Relaxed structures from a DFT study of the ligand transfer F* + Sn(acac)2 → acac* + SnF(acac), which hands acac to a top Zr atom (originally bonded to 6 F) on β-ZrF4(100)

They can include metastable forms and reference structures, such as a clean host or a free molecule. Learned potentials proposed many of the starting structures, and made any amorphous part.

A slab (C10F128H14O4SnZr32), relaxed in r2SCAN+rVV10 with the first 54 atoms held:
189
Lattice="12.5928 0 0 3.1541 12.1914 0 0 0 32.5" pbc="T T F"
F 8.293 0.229 6.013
F 3.203 1.425 6
F 3.574 6.325 6.014
F 11.076 7.521 6
F 10.513 4.226 6.604
F 6.764 6.041 6.618
F 5.794 10.322 6.604
F 14.638 12.137 6.617
F 1.495 4.386 6.896
F 9.369 10.482 6.896
F 5.878 0.895 7.079
F 13.751 6.991 7.079
F 4.005 3.724 7.285
F 11.879 9.819 7.285
Zr 4.113 1.719 7.613
Zr 2.83 5.574 7.57
Zr 11.987 7.815 7.613
Zr 10.704 11.67 7.57
F 10.845 2.102 8.087
F 6.126 8.197 8.088
F 8.74 5.354 8.188
F 4.021 11.45 8.188
F 11.486 5.972 8.32
F 6.767 12.068 8.32
F 4.787 5.819 8.4
F 12.66 11.915 8.4
Zr 11.532 0.152 8.48
Zr 10.416 4.125 8.471
Zr 6.812 6.248 8.48
Zr 5.697 10.221 8.471
F 7.436 0.999 9.049
F 2.662 2.151 9
F 2.717 7.094 9.049
F 10.536 8.247 9.001
F 0.376 1.393 9.327
F 5.309 2.244 9.284
F 8.855 3.015 9.265
F 12.305 3.808 9.312
F 6.688 4.335 9.289
F 8.249 7.488 9.327
F 13.182 8.34 9.285
F 4.135 9.111 9.265
F 7.586 9.904 9.312
F 14.561 10.431 9.289
F 2.225 4.56 9.396
F 10.1 10.656 9.396
F 10.72 0.757 10.428
Zr 7.088 2.545 10.386
Zr 1.327 2.974 10.4
F 10.132 5.055 10.414
F 6.001 6.853 10.428
Zr 2.369 8.641 10.386
Zr 9.201 9.069 10.4
F 5.413 11.15 10.414
F 6.205 0.952 11.436
F 1.83 1.192 11.447
F 14.083 7.051 11.442
F 9.706 7.289 11.448
F 8.64 1.644 11.491
F 3.09 3.338 11.499
F 8.029 4.055 11.462
F 13.388 4.643 11.538
F 3.922 7.741 11.49
F 10.964 9.44 11.497
F 3.309 10.151 11.461
F 8.674 10.739 11.539
F 12.281 2.46 11.565
F 5.624 3.475 11.559
F 7.562 8.557 11.565
F 13.495 9.575 11.552
Zr 9.382 5.392 12.343
Zr 4.662 11.486 12.344
F 12.212 0.097 12.366
Zr 10.608 1.465 12.368
F 10.29 3.489 12.388
F 7.493 6.194 12.364
Zr 5.887 7.561 12.367
F 5.572 9.584 12.389
F 5.089 5.687 12.744
F 11.387 5.684 12.773
F 6.669 11.781 12.772
F 12.962 11.783 12.753
F 2.687 5.173 13.124
F 10.562 11.272 13.142
F 4.605 1.789 13.158
Zr 4.301 3.82 13.177
Zr 13.4 5.985 13.157
F 12.481 7.883 13.153
Zr 12.176 9.911 13.172
Zr 8.683 12.086 13.153
F 6.91 1.274 13.947
F 1.51 0.663 13.962
F 9.304 1.797 13.982
F 13.086 4.039 14.036
F 8.619 4.339 14.025
F 9.379 6.755 13.965
F 2.189 7.347 13.97
F 4.58 7.885 13.981
F 8.359 10.136 14.028
F 3.899 10.433 14.022
F 11.806 1.859 14.084
F 2.674 2.846 14.068
F 6.218 3.663 14.077
F 7.083 7.952 14.085
F 10.54 8.937 14.051
F 14.101 9.745 14.059
F 4.876 0.179 15.094
Zr 0.975 2.308 15.141
Zr 7.818 2.729 15.119
F 4.163 4.643 15.104
F 12.733 6.277 15.091
Zr 8.845 8.41 15.135
Zr 3.097 8.817 15.12
F 12.049 10.701 15.107
F 9.573 3.182 16.14
F 4.865 9.291 16.119
F 0.241 0.662 16.236
F 8.218 0.942 16.184
F 2.613 1.466 16.231
F 6.058 2.198 16.194
F 8.111 6.763 16.242
F 3.505 7.055 16.218
F 10.479 7.581 16.232
F 13.908 8.305 16.192
F 9.746 10.005 16.245
F 1.874 3.894 16.262
F 12.156 3.028 16.48
F 7.358 4.231 16.521
F 7.44 9.135 16.476
F 15.238 10.312 16.511
Zr 4.498 1.118 17.039
Zr 3.338 5.138 17.048
Zr 12.358 7.212 17.041
Zr 11.217 11.238 17.033
F 11.432 5.354 17.111
F 6.734 11.455 17.148
F 13.28 11.812 17.144
F 5.394 5.712 17.217
F 4.115 3.209 17.32
F 14.081 6.058 17.41
F 11.963 9.31 17.378
F 9.362 12.152 17.432
Zr 7.311 5.739 17.917
Zr 5.983 9.616 17.948
Zr 15.166 11.822 17.905
Zr 10.715 3.529 17.959
F 9.22 5.125 18.242
F 4.49 11.221 18.229
F 6.933 7.651 18.442
F 11.66 1.54 18.454
F 4.495 8.619 18.615
F 9.237 2.539 18.658
F 4.29 1.148 18.904
F 3.443 5.189 18.918
F 12.174 7.164 18.901
F 11.391 11.435 18.889
F 11.647 4.042 19.512
F 6.789 4.905 19.519
F 6.828 10.143 19.546
F 14.639 10.965 19.483
H 7.401 11.966 20.999
H 6.961 8.033 21.175
O 9.64 10.801 21.209
H 10.37 1.649 21.274
Sn 11.395 9.567 21.262
O 9.63 8.081 21.383
H 7.622 6.442 21.553
C 9.448 12.008 21.591
O 12.355 11.566 21.702
C 4.856 0.183 21.802
C 8.668 0.512 21.844
C 7.285 0.765 21.838
H 4.707 1.258 21.883
C 7.44 7.44 21.957
C 9.617 1.658 22.064
H 6.961 1.771 22.063
H 9.117 2.625 22.078
C 8.754 8.09 22.294
H 7.68 11.9 22.732
H 6.764 7.368 22.807
H 10.146 1.51 23.008
O 11.126 9.551 23.382
C 8.924 8.644 23.578
C 10.073 9.271 24.057
H 8.107 8.527 24.276
C 10.143 9.681 25.499
H 10.318 10.757 25.556
H 11.003 9.196 25.964
H 9.241 9.427 26.052

A slab (C10F128H14O4SnZr32), relaxed in r2SCAN+rVV10 with the first 54 atoms held:
189
Lattice="12.5928 0 0 3.1541 12.1914 0 0 0 32.5" pbc="T T F"
F 8.293 0.229 6.013
F 3.203 1.425 6
F 3.574 6.325 6.014
F 11.076 7.521 6
F 10.513 4.226 6.604
F 6.764 6.041 6.618
F 5.794 10.322 6.604
F 14.638 12.137 6.617
F 1.495 4.386 6.896
F 9.369 10.482 6.896
F 5.878 0.895 7.079
F 13.751 6.991 7.079
F 4.005 3.724 7.285
F 11.879 9.819 7.285
Zr 4.113 1.719 7.613
Zr 2.83 5.574 7.57
Zr 11.987 7.815 7.613
Zr 10.704 11.67 7.57
F 10.845 2.102 8.087
F 6.126 8.197 8.088
F 8.74 5.354 8.188
F 4.021 11.45 8.188
F 11.486 5.972 8.32
F 6.767 12.068 8.32
F 4.787 5.819 8.4
F 12.66 11.915 8.4
Zr 11.532 0.152 8.48
Zr 10.416 4.125 8.471
Zr 6.812 6.248 8.48
Zr 5.697 10.221 8.471
F 7.436 0.999 9.049
F 2.662 2.151 9
F 2.717 7.094 9.049
F 10.536 8.247 9.001
F 0.376 1.393 9.327
F 5.309 2.244 9.284
F 8.855 3.015 9.265
F 12.305 3.808 9.312
F 6.688 4.335 9.289
F 8.249 7.488 9.327
F 13.182 8.34 9.285
F 4.135 9.111 9.265
F 7.586 9.904 9.312
F 14.561 10.431 9.289
F 2.225 4.56 9.396
F 10.1 10.656 9.396
F 10.72 0.757 10.428
Zr 7.088 2.545 10.386
Zr 1.327 2.974 10.4
F 10.132 5.055 10.414
F 6.001 6.853 10.428
Zr 2.369 8.641 10.386
Zr 9.201 9.069 10.4
F 5.413 11.15 10.414
F 6.185 0.95 11.423
F 14.077 7.056 11.445
F 9.72 7.285 11.447
F 1.834 1.199 11.454
F 8.635 1.639 11.504
F 3.102 3.343 11.488
F 8.029 4.047 11.479
F 13.395 4.641 11.543
F 3.918 7.729 11.484
F 10.963 9.46 11.483
F 13.483 9.588 11.529
F 3.311 10.141 11.461
F 8.678 10.74 11.544
F 12.28 2.459 11.561
F 5.626 3.461 11.568
F 7.58 8.543 11.571
F 12.212 0.087 12.346
Zr 9.386 5.393 12.346
F 5.587 9.578 12.349
Zr 4.666 11.484 12.342
Zr 10.614 1.463 12.369
F 10.291 3.485 12.381
F 7.495 6.185 12.372
Zr 5.882 7.559 12.365
F 5.094 5.68 12.751
F 11.386 5.679 12.782
F 6.671 11.788 12.783
F 12.956 11.796 12.779
F 2.701 5.194 13.115
F 12.466 7.883 13.142
Zr 8.686 12.091 13.15
F 4.592 1.789 13.197
Zr 4.289 3.819 13.175
Zr 13.403 5.987 13.163
Zr 12.178 9.905 13.158
F 10.563 11.286 13.176
F 6.922 1.333 13.871
F 1.494 0.641 13.978
F 9.343 1.828 14.024
F 2.63 2.866 14.025
F 9.371 6.749 13.963
F 2.168 7.353 13.982
F 4.571 7.884 13.966
F 10.494 8.935 13.98
F 14.119 9.74 13.998
F 8.329 10.149 14.017
F 3.953 10.409 13.993
F 11.831 1.834 14.067
F 6.218 3.685 14.08
F 13.092 4.074 14.052
F 8.674 4.324 14.078
F 7.074 7.962 14.076
F 4.973 0.17 15.125
Zr 7.807 2.721 15.102
F 4.142 4.607 15.124
F 12.733 6.326 15.103
Zr 8.841 8.43 15.107
Zr 3.092 8.841 15.12
F 12.052 10.581 15.116
Zr 0.972 2.296 15.158
F 8.144 0.852 16.075
F 2.729 1.476 16.136
F 6.077 2.209 16.215
F 8.087 6.792 16.201
F 3.463 7.025 16.191
F 10.487 7.612 16.197
F 13.919 8.375 16.23
F 4.864 9.201 16.151
F 9.741 10.025 16.217
F 12.086 3.1 16.328
F 1.868 3.86 16.31
F 2.711 10.469 16.293
F 0.342 0.732 16.389
F 9.421 3.035 16.416
F 7.308 4.285 16.447
F 7.437 9.165 16.465
Zr 3.314 5.135 17.046
Zr 12.365 7.249 17.034
Zr 11.237 11.215 17.034
Zr 4.53 1.114 17.053
F 11.404 5.411 17.068
F 13.242 11.782 17.059
F 6.756 11.478 17.203
F 5.35 5.745 17.252
F 4.13 3.215 17.371
F 14.059 6.072 17.411
F 11.915 9.285 17.428
F 9.389 12.153 17.488
Zr 7.298 5.76 17.86
Zr 5.986 9.592 17.948
Zr 10.778 3.612 17.973
Zr 15.121 11.787 17.965
F 11.213 1.56 18.123
F 9.218 5.214 18.145
F 4.476 11.053 18.159
F 7.056 7.664 18.453
F 4.615 8.471 18.674
F 14.424 10.189 18.749
F 4.359 1.162 18.946
F 3.377 5.198 18.933
F 12.12 7.156 18.905
F 11.427 11.419 18.908
F 12.323 3.959 19.059
F 9.666 3.112 19.448
F 6.829 4.953 19.504
F 6.84 10.111 19.565
Sn 1.721 1.894 19.832
O 12.334 0.111 19.943
H 13.333 10.886 20.709
O 3.107 3.039 20.972
O 2.381 0.279 21.069
H 4.375 5.377 21.132
C 15.215 11.789 21.113
H 10.105 0.36 21.253
O 12.965 2.463 21.369
C 13.77 11.598 21.412
C 2.821 4.064 21.68
H 10.946 4.06 21.792
C 4.996 11.654 21.868
C 12.997 3.593 21.979
C 3.988 4.922 22.046
C 3.605 11.436 22.011
C 1.532 4.401 22.118
H 6.5 10.206 22.065
H 4.785 4.291 22.445
H 13.606 11.256 22.431
C 11.693 4 22.587
H 1.419 5.323 22.668
C 5.948 10.881 22.724
H 3.728 5.698 22.762
H 3.285 10.899 22.893
H 11.753 4.95 23.112
H 6.677 11.56 23.166
H 11.359 3.22 23.274
H 5.445 10.301 23.495

A slab (C10F128H14O4SnZr32), relaxed in r2SCAN+rVV10 with the first 54 atoms held:
189
Lattice="12.5928 0 0 3.1541 12.1914 0 0 0 32.5" pbc="T T F"
F 8.293 0.229 6.013
F 3.203 1.425 6
F 3.574 6.325 6.014
F 11.076 7.521 6
F 10.513 4.226 6.604
F 6.764 6.041 6.618
F 5.794 10.322 6.604
F 14.638 12.137 6.617
F 1.495 4.386 6.896
F 9.369 10.482 6.896
F 5.878 0.895 7.079
F 13.751 6.991 7.079
F 4.005 3.724 7.285
F 11.879 9.819 7.285
Zr 4.113 1.719 7.613
Zr 2.83 5.574 7.57
Zr 11.987 7.815 7.613
Zr 10.704 11.67 7.57
F 10.845 2.102 8.087
F 6.126 8.197 8.088
F 8.74 5.354 8.188
F 4.021 11.45 8.188
F 11.486 5.972 8.32
F 6.767 12.068 8.32
F 4.787 5.819 8.4
F 12.66 11.915 8.4
Zr 11.532 0.152 8.48
Zr 10.416 4.125 8.471
Zr 6.812 6.248 8.48
Zr 5.697 10.221 8.471
F 7.436 0.999 9.049
F 2.662 2.151 9
F 2.717 7.094 9.049
F 10.536 8.247 9.001
F 0.376 1.393 9.327
F 5.309 2.244 9.284
F 8.855 3.015 9.265
F 12.305 3.808 9.312
F 6.688 4.335 9.289
F 8.249 7.488 9.327
F 13.182 8.34 9.285
F 4.135 9.111 9.265
F 7.586 9.904 9.312
F 14.561 10.431 9.289
F 2.225 4.56 9.396
F 10.1 10.656 9.396
F 10.72 0.757 10.428
Zr 7.088 2.545 10.386
Zr 1.327 2.974 10.4
F 10.132 5.055 10.414
F 6.001 6.853 10.428
Zr 2.369 8.641 10.386
Zr 9.201 9.069 10.4
F 5.413 11.15 10.414
F 6.203 0.95 11.434
F 8.029 4.06 11.45
F 9.713 7.289 11.445
F 1.828 1.192 11.46
F 8.64 1.645 11.487
F 3.091 3.336 11.498
F 14.095 7.048 11.454
F 3.923 7.741 11.485
F 10.956 9.442 11.505
F 13.49 9.576 11.54
F 3.307 10.154 11.461
F 8.666 10.745 11.533
F 12.282 2.459 11.567
F 5.623 3.468 11.564
F 13.393 4.637 11.553
F 7.568 8.555 11.565
Zr 9.382 5.395 12.335
Zr 4.662 11.481 12.349
F 12.212 0.098 12.376
Zr 10.61 1.465 12.365
F 10.29 3.487 12.388
F 7.494 6.199 12.363
Zr 5.884 7.559 12.371
F 5.575 9.581 12.372
F 5.088 5.68 12.749
F 12.961 11.782 12.736
F 11.388 5.677 12.779
F 6.664 11.775 12.794
F 2.688 5.174 13.129
F 12.484 7.88 13.131
F 10.562 11.266 13.148
Zr 8.685 12.082 13.147
F 4.596 1.784 13.163
Zr 4.29 3.815 13.178
Zr 13.399 5.988 13.172
Zr 12.187 9.911 13.171
F 6.913 1.279 13.926
F 1.489 0.646 13.995
F 9.303 1.787 13.965
F 8.586 4.345 13.987
F 9.387 6.758 13.963
F 2.173 7.331 14.019
F 4.566 7.881 13.971
F 14.11 9.73 14.042
F 8.377 10.128 14.017
F 3.926 10.419 14.02
F 11.807 1.857 14.101
F 2.654 2.841 14.072
F 6.203 3.662 14.074
F 13.087 4.055 14.076
F 7.086 7.967 14.077
F 10.572 8.926 14.076
F 4.902 0.174 15.096
Zr 7.817 2.729 15.091
F 4.149 4.627 15.119
F 12.695 6.311 15.106
Zr 8.86 8.412 15.129
Zr 3.102 8.833 15.15
F 12.074 10.717 15.097
Zr 0.964 2.293 15.164
F 9.615 3.261 16.012
F 4.902 9.203 16.129
F 8.248 0.974 16.178
F 2.638 1.451 16.232
F 6.061 2.211 16.174
F 8.062 6.764 16.195
F 3.504 7.038 16.236
F 13.93 8.325 16.235
F 9.772 10.024 16.228
F 1.874 3.873 16.295
F 10.453 7.554 16.275
F 0.243 0.699 16.362
F 2.697 10.39 16.432
F 12.158 3.056 16.494
F 7.364 4.235 16.488
F 7.471 9.145 16.471
Zr 4.53 1.12 17.034
Zr 11.257 11.246 17.034
Zr 3.324 5.13 17.055
Zr 12.364 7.233 17.055
F 11.494 5.347 17.184
F 6.818 11.459 17.171
F 13.275 11.798 17.18
F 4.118 3.199 17.337
F 5.366 5.684 17.264
F 11.954 9.298 17.347
F 14.077 6.064 17.425
F 9.414 12.186 17.419
Zr 10.611 3.541 17.883
Zr 7.308 5.736 17.882
Zr 6.013 9.606 17.933
F 4.552 11.127 18.043
Zr 15.184 11.821 18.025
F 9.247 5.267 18.173
F 11.282 1.562 18.329
F 8.936 2.746 18.418
F 6.984 7.64 18.432
H 1.333 1.989 18.495
F 4.579 8.596 18.696
F 4.404 1.164 18.922
F 3.381 5.117 18.939
F 12.19 7.229 18.928
F 11.334 11.326 18.914
F 14.466 10.329 19.007
F 6.88 4.945 19.541
F 6.977 10.118 19.49
C 1.386 2.102 19.585
F 11.328 3.982 19.591
H 2.325 2.595 19.825
H 13.14 2.735 19.884
O 0.194 0.057 19.98
C 1.282 0.771 20.251
H 8.404 1.371 20.327
C 2.282 0.34 21.075
H 3.126 1.005 21.192
C 8.809 1.782 21.247
H 8.917 2.862 21.168
O 13.403 12.114 21.164
C 10.097 1.107 21.599
O 4.658 10.358 21.6
Sn 14.978 10.634 21.602
C 5.552 11.233 21.653
H 7.688 11.304 21.827
H 8.096 1.577 22.053
C 11.02 1.78 22.422
C 6.827 10.905 22.363
H 6.921 9.829 22.483
H 10.827 2.823 22.628
O 15.583 12.139 22.997
C 12.098 1.189 23.069
H 6.798 11.373 23.352
H 1.393 2.009 23.559
C 12.972 2.009 23.967
H 12.625 3.035 24.065
H 0.43 1.538 24.95

A slab (C5F127H7O2Zr32), relaxed in r2SCAN+rVV10 with the first 54 atoms held:
173
Lattice="12.5928 0 0 3.1541 12.1914 0 0 0 32.5" pbc="T T F"
F 8.293 0.229 6.013
F 3.203 1.425 6
F 3.574 6.325 6.014
F 11.076 7.521 6
F 10.513 4.226 6.604
F 6.764 6.041 6.618
F 5.794 10.322 6.604
F 14.638 12.137 6.618
F 1.495 4.386 6.896
F 9.369 10.482 6.896
F 5.878 0.895 7.079
F 13.751 6.991 7.079
F 4.005 3.724 7.285
F 11.879 9.819 7.285
Zr 4.113 1.719 7.613
Zr 2.83 5.574 7.57
Zr 11.987 7.815 7.613
Zr 10.704 11.67 7.57
F 10.845 2.102 8.087
F 6.126 8.197 8.088
F 8.74 5.354 8.188
F 4.021 11.45 8.188
F 11.486 5.972 8.32
F 6.767 12.068 8.32
F 4.787 5.819 8.4
F 12.66 11.915 8.4
Zr 11.532 0.152 8.48
Zr 10.416 4.125 8.471
Zr 6.812 6.248 8.48
Zr 5.697 10.221 8.471
F 7.436 0.999 9.049
F 2.662 2.151 9
F 2.717 7.094 9.049
F 10.536 8.247 9.001
F 0.376 1.393 9.327
F 5.309 2.244 9.284
F 8.855 3.015 9.265
F 12.305 3.808 9.312
F 6.688 4.335 9.289
F 8.249 7.488 9.327
F 13.182 8.34 9.285
F 4.135 9.111 9.265
F 7.586 9.904 9.312
F 14.561 10.431 9.289
F 2.225 4.56 9.396
F 10.1 10.656 9.396
F 10.72 0.757 10.428
Zr 7.088 2.545 10.386
Zr 1.327 2.974 10.4
F 10.132 5.055 10.414
F 6.001 6.853 10.428
Zr 2.369 8.641 10.386
Zr 9.201 9.069 10.4
F 5.413 11.15 10.414
F 1.832 1.194 11.441
F 14.084 7.047 11.435
F 6.22 0.961 11.463
F 8.643 1.647 11.489
F 3.092 3.344 11.503
F 8.027 4.057 11.457
F 13.399 4.644 11.541
F 9.7 7.284 11.45
F 3.92 7.737 11.485
F 10.962 9.427 11.497
F 3.308 10.153 11.46
F 8.664 10.744 11.536
F 12.279 2.463 11.564
F 5.621 3.477 11.556
F 7.561 8.558 11.561
F 13.496 9.571 11.557
Zr 9.379 5.386 12.346
Zr 4.66 11.49 12.343
F 12.208 0.1 12.368
Zr 10.606 1.463 12.367
F 10.286 3.485 12.396
F 7.493 6.196 12.368
Zr 5.886 7.564 12.366
F 5.57 9.586 12.38
F 12.96 11.781 12.746
F 5.1 5.682 12.759
F 11.389 5.681 12.773
F 6.664 11.779 12.774
F 2.697 5.186 13.148
F 12.475 7.883 13.142
F 10.559 11.257 13.111
F 4.617 1.784 13.168
Zr 4.307 3.817 13.177
Zr 13.406 5.997 13.151
Zr 12.173 9.913 13.177
Zr 8.674 12.07 13.164
F 1.502 0.681 13.949
F 6.904 1.194 14.036
F 9.281 1.77 13.979
F 13.081 4.057 14.028
F 8.6 4.32 14.02
F 9.381 6.742 13.966
F 2.178 7.374 13.964
F 4.575 7.891 13.967
F 8.378 10.136 14.037
F 3.905 10.438 14.019
F 11.795 1.878 14.082
F 2.675 2.855 14.051
F 6.233 3.611 14.07
F 7.088 7.974 14.07
F 10.55 8.923 14.069
F 14.084 9.758 14.075
F 4.808 0.164 15.103
Zr 0.974 2.34 15.133
Zr 7.816 2.696 15.132
F 4.207 4.616 15.116
F 12.743 6.295 15.096
Zr 8.848 8.392 15.139
Zr 3.102 8.834 15.13
F 12.019 10.723 15.111
F 9.614 3.201 16.064
F 4.885 9.243 16.112
F 0.236 0.663 16.189
F 2.6 1.486 16.221
F 6.053 2.178 16.215
F 1.903 3.943 16.222
F 8.034 6.755 16.183
F 3.51 7.03 16.183
F 10.459 7.511 16.242
F 13.927 8.317 16.224
F 8.289 0.951 16.289
F 9.757 9.966 16.259
F 12.212 3.051 16.492
F 7.398 4.2 16.542
F 7.447 9.154 16.473
F 2.684 10.349 16.476
Zr 4.47 1.095 17.042
Zr 3.361 5.14 17.046
Zr 12.373 7.208 17.038
F 11.514 5.328 17.134
Zr 11.215 11.204 17.07
F 5.41 5.7 17.249
F 6.655 11.463 17.217
F 4.1 3.189 17.34
F 13.263 11.51 17.317
F 14.109 6.077 17.437
F 11.919 9.241 17.368
F 9.345 12.128 17.386
Zr 10.62 3.575 17.896
Zr 7.344 5.731 17.919
Zr 15.231 11.939 17.877
F 10.973 1.514 18.012
Zr 5.986 9.527 17.956
F 9.313 5.372 18.184
F 4.38 10.863 18.256
F 7.125 7.65 18.468
F 4.645 8.294 18.563
F 8.956 2.96 18.652
O 0.743 1.117 18.9
F 4.369 1.132 18.927
F 3.426 5.148 18.93
F 12.193 7.171 18.915
F 11.227 11.257 18.955
F 11.686 3.782 19.46
F 6.864 4.984 19.575
F 6.785 10.098 19.573
H 1.621 3.386 19.816
O 14.692 11.492 19.756
C 0.803 1.462 20.128
H 2.791 2.153 20.26
C 1.784 2.526 20.465
C 14.887 12.014 20.933
C 12.608 0.871 21.137
H 1.714 2.838 21.503
H 13.04 11.454 21.777
C 14.101 11.393 22.029
H 12.72 1.246 22.143
H 14.348 10.331 22.09
H 14.285 11.87 22.988
